Relaxed structures from a DFT study of MgCp2 adsorbed on bare rutile SnO2(110)

They can include metastable forms and reference structures, such as a clean host or a free molecule. Learned potentials proposed many of the starting structures, and made any amorphous part.

A slab (C10H10MgO96Sn48), relaxed in r2SCAN+rVV10 with the first 72 atoms held:
165
Lattice="11.7086 0 0 4.0184 10.9974 0 0 0 34" pbc="T T F"
O 7.163 0.916 5
O 9.784 2.749 5
O 12.405 4.582 5
O 3.318 6.415 5
O 5.939 8.248 5
O 8.56 10.081 5
Sn 5.852 0 6.164
Sn 8.473 1.833 6.164
Sn 11.095 3.666 6.164
Sn 13.716 5.498 6.164
Sn 4.628 7.331 6.164
Sn 7.25 9.164 6.164
O 9.682 0.104 6.285
O 4.644 1.728 6.286
O 12.303 1.937 6.285
O 7.265 3.561 6.286
O 3.216 3.77 6.285
O 9.886 5.394 6.286
O 5.837 5.603 6.285
O 12.507 7.226 6.286
O 8.458 7.436 6.285
O 3.42 9.059 6.286
O 11.079 9.269 6.285
O 6.041 10.892 6.286
Sn 11.706 0 6.57
Sn 2.619 1.833 6.57
Sn 5.24 3.666 6.57
Sn 7.861 5.498 6.57
Sn 10.482 7.331 6.57
Sn 13.104 9.164 6.57
O 7.163 0.916 7.616
O 9.784 2.749 7.616
O 12.405 4.582 7.616
O 3.318 6.415 7.616
O 5.939 8.248 7.616
O 8.56 10.08 7.616
O 11.706 0 8.556
O 2.619 1.833 8.556
O 5.24 3.666 8.556
O 7.861 5.499 8.556
O 10.482 7.332 8.556
O 13.103 9.165 8.556
Sn 7.163 0.916 9.634
Sn 9.784 2.749 9.634
Sn 12.405 4.582 9.634
Sn 3.317 6.415 9.634
Sn 5.939 8.248 9.634
Sn 8.56 10.081 9.634
O 9.226 0.756 9.745
O 5.099 1.077 9.744
O 11.848 2.589 9.745
O 7.72 2.91 9.744
O 2.76 4.421 9.745
O 10.341 4.743 9.744
O 5.381 6.254 9.745
O 12.962 6.576 9.744
O 8.002 8.087 9.745
O 3.875 8.409 9.744
O 10.623 9.92 9.745
O 6.496 10.242 9.744
Sn 1.308 0.916 9.898
Sn 3.929 2.749 9.898
Sn 6.551 4.582 9.898
Sn 9.172 6.415 9.898
Sn 11.793 8.248 9.898
Sn 14.414 10.081 9.898
O 11.706 0 11.166
O 2.619 1.833 11.166
O 5.24 3.666 11.166
O 7.861 5.498 11.166
O 10.482 7.331 11.166
O 13.104 9.164 11.166
O 7.179 0.937 11.715
O 12.383 4.558 11.74
O 3.324 6.427 11.727
O 5.929 8.266 11.749
O 8.523 10.079 11.721
O 9.81 2.757 11.752
Sn 5.856 0.003 12.941
Sn 8.488 1.849 13.019
Sn 13.704 5.497 12.978
Sn 4.638 7.338 13.04
O 9.633 0.151 13.12
O 4.693 1.679 13.117
Sn 11.089 3.669 13.102
O 3.188 3.829 13.113
O 5.794 5.657 13.135
O 12.541 7.179 13.141
O 8.416 7.494 13.146
O 3.445 9 13.138
Sn 7.228 9.154 13.055
O 11.041 9.332 13.104
Sn 2.638 1.851 13.196
O 12.277 1.981 13.2
O 7.298 3.51 13.152
O 9.919 5.35 13.166
Sn 7.855 5.503 13.246
Sn 10.481 7.341 13.241
Sn 13.094 9.163 13.245
O 6.071 10.853 13.199
Sn 15.704 10.988 13.194
Sn 5.242 3.672 13.251
O 7.152 0.902 14.323
O 3.308 6.395 14.324
O 8.597 10.102 14.301
O 9.756 2.711 14.407
O 12.458 4.603 14.372
O 5.927 8.238 14.436
O 2.725 1.89 15.217
O 15.647 10.934 15.202
O 5.219 3.659 15.282
O 7.793 5.527 15.257
O 10.479 7.425 15.253
O 13.07 9.186 15.273
Sn 1.305 0.934 16.305
Sn 7.174 0.919 16.3
O 11.853 2.609 16.318
O 10.342 4.755 16.251
Sn 3.312 6.395 16.296
Sn 8.58 10.088 16.27
Sn 12.372 4.588 16.411
O 6.554 10.26 16.412
Sn 9.798 2.781 16.475
O 8.017 8.171 16.536
Sn 5.935 8.272 16.529
O 9.193 0.792 16.65
O 5.127 1.027 16.633
O 7.72 2.842 16.611
O 5.3 6.278 16.624
Sn 9.167 6.427 16.619
O 13.02 6.538 16.614
O 3.859 8.353 16.572
Sn 3.929 2.749 16.737
O 2.717 4.452 16.669
Sn 6.527 4.577 16.7
Sn 11.798 8.252 16.72
O 10.594 9.994 16.656
Sn 14.395 10.064 16.689
O 0.136 0.045 17.757
O 2.506 1.699 17.83
O 5.229 3.643 17.924
O 7.872 5.504 17.854
O 10.501 7.266 17.865
O 13.117 9.174 17.916
H 11.356 5.387 18.674
H 6.5 7.233 18.745
C 10.264 3.41 18.772
H 9.259 3.846 18.764
C 11.442 4.306 18.816
C 6.198 8.276 18.902
Mg 1.426 0.622 19.071
H 8.265 9.131 19.124
C 7.212 9.196 19.373
H 4.041 8.105 19.532
C 10.588 2.294 19.587
C 12.403 3.69 19.613
C 4.997 8.598 19.638
H 9.926 1.466 19.799
H 1.665 4.099 19.857
C 11.894 2.444 20.073
C 6.651 10.035 20.321
C 5.259 9.654 20.487
H 12.337 1.849 20.874
H 7.2 10.743 20.935
H 4.562 10.073 21.204

A slab (C10H10MgO96Sn48), relaxed in r2SCAN+rVV10 with the first 72 atoms held:
165
Lattice="11.7086 0 0 4.0184 10.9974 0 0 0 34" pbc="T T F"
O 7.163 0.916 5
O 9.784 2.749 5
O 12.405 4.582 5
O 3.318 6.415 5
O 5.939 8.248 5
O 8.56 10.081 5
Sn 5.852 0 6.164
Sn 8.473 1.833 6.164
Sn 11.095 3.666 6.164
Sn 13.716 5.498 6.164
Sn 4.628 7.331 6.164
Sn 7.25 9.164 6.164
O 9.682 0.104 6.285
O 4.644 1.728 6.286
O 12.303 1.937 6.285
O 7.265 3.561 6.286
O 3.216 3.77 6.285
O 9.886 5.394 6.286
O 5.837 5.603 6.285
O 12.507 7.226 6.286
O 8.458 7.436 6.285
O 3.42 9.059 6.286
O 11.079 9.269 6.285
O 6.041 10.892 6.286
Sn 11.706 0 6.57
Sn 2.619 1.833 6.57
Sn 5.24 3.666 6.57
Sn 7.861 5.498 6.57
Sn 10.482 7.331 6.57
Sn 13.104 9.164 6.57
O 7.163 0.916 7.616
O 9.784 2.749 7.616
O 12.405 4.582 7.616
O 3.318 6.415 7.616
O 5.939 8.248 7.616
O 8.56 10.08 7.616
O 11.706 0 8.556
O 2.619 1.833 8.556
O 5.24 3.666 8.556
O 7.861 5.499 8.556
O 10.482 7.332 8.556
O 13.103 9.165 8.556
Sn 7.163 0.916 9.634
Sn 9.784 2.749 9.634
Sn 12.405 4.582 9.634
Sn 3.317 6.415 9.634
Sn 5.939 8.248 9.634
Sn 8.56 10.081 9.634
O 9.226 0.756 9.745
O 5.099 1.077 9.744
O 11.848 2.589 9.745
O 7.72 2.91 9.744
O 2.76 4.421 9.745
O 10.341 4.743 9.744
O 5.381 6.254 9.745
O 12.962 6.576 9.744
O 8.002 8.087 9.745
O 3.875 8.409 9.744
O 10.623 9.92 9.745
O 6.496 10.242 9.744
Sn 1.308 0.916 9.898
Sn 3.929 2.749 9.898
Sn 6.551 4.582 9.898
Sn 9.172 6.415 9.898
Sn 11.793 8.248 9.898
Sn 14.414 10.081 9.898
O 11.706 0 11.166
O 2.619 1.833 11.166
O 5.24 3.666 11.166
O 7.861 5.498 11.166
O 10.482 7.331 11.166
O 13.104 9.164 11.166
O 7.149 0.915 11.727
O 9.814 2.761 11.74
O 3.292 6.408 11.715
O 5.953 8.282 11.721
O 8.546 10.096 11.749
O 12.388 4.561 11.752
Sn 4.624 7.329 12.941
Sn 8.479 1.843 12.978
Sn 13.695 5.491 13.018
Sn 9.861 10.991 13.04
O 9.636 0.151 13.113
O 4.691 1.683 13.138
O 7.298 3.513 13.141
Sn 11.093 3.672 13.102
O 3.188 3.833 13.12
O 5.79 5.661 13.104
O 8.418 7.496 13.145
O 3.449 8.997 13.117
Sn 7.266 9.181 13.056
O 11.043 9.328 13.134
Sn 2.635 1.85 13.194
O 12.271 1.977 13.2
Sn 5.245 3.675 13.244
O 9.916 5.348 13.166
Sn 7.852 5.504 13.241
O 12.543 7.179 13.152
Sn 10.48 7.339 13.246
O 6.067 10.851 13.2
Sn 15.701 10.986 13.196
Sn 13.097 9.165 13.251
O 7.185 0.918 14.324
O 3.334 6.421 14.323
O 5.907 8.221 14.301
O 9.746 2.706 14.372
O 12.451 4.596 14.407
O 8.573 10.088 14.437
O 2.705 1.885 15.202
O 15.635 10.918 15.217
O 5.23 3.706 15.273
O 7.774 5.535 15.253
O 10.478 7.406 15.257
O 13.116 9.183 15.282
O 10.329 4.747 16.25
Sn 1.292 0.926 16.305
Sn 7.183 0.916 16.296
O 11.826 2.591 16.318
Sn 3.31 6.406 16.3
Sn 5.925 8.232 16.27
Sn 9.79 2.783 16.412
O 6.458 10.194 16.412
Sn 12.37 4.58 16.474
O 7.918 8.104 16.539
Sn 8.538 10.094 16.53
O 5.156 1.074 16.571
O 7.735 2.844 16.612
Sn 9.162 6.424 16.619
O 13.025 6.553 16.611
O 3.912 8.366 16.633
O 10.629 10.006 16.625
O 9.212 0.807 16.67
Sn 3.951 2.763 16.689
O 2.736 4.466 16.65
Sn 6.545 4.579 16.719
O 5.322 6.308 16.657
Sn 11.806 8.269 16.7
Sn 14.414 10.082 16.737
O 0.162 0.061 17.83
O 2.527 1.721 17.758
O 5.227 3.657 17.916
O 7.917 5.459 17.864
O 10.473 7.324 17.854
O 13.128 9.167 17.925
H 9.38 4.01 18.669
H 9.322 9.21 18.748
C 10.367 3.558 18.812
C 11.61 4.359 18.771
H 11.545 5.453 18.759
C 8.447 9.855 18.903
Mg 1.542 0.709 19.073
H 6.932 8.211 19.131
C 7.234 9.222 19.377
H 5.335 0.824 19.528
C 4.542 0.097 19.637
C 10.615 2.445 19.61
C 12.546 3.674 19.589
H 1.841 4.014 19.804
H 9.898 1.672 19.852
C 11.958 2.498 20.074
C 6.642 10.04 20.325
C 3.463 0.218 20.487
H 12.363 1.879 20.878
H 5.791 9.77 20.942
H 3.31 1.019 21.201
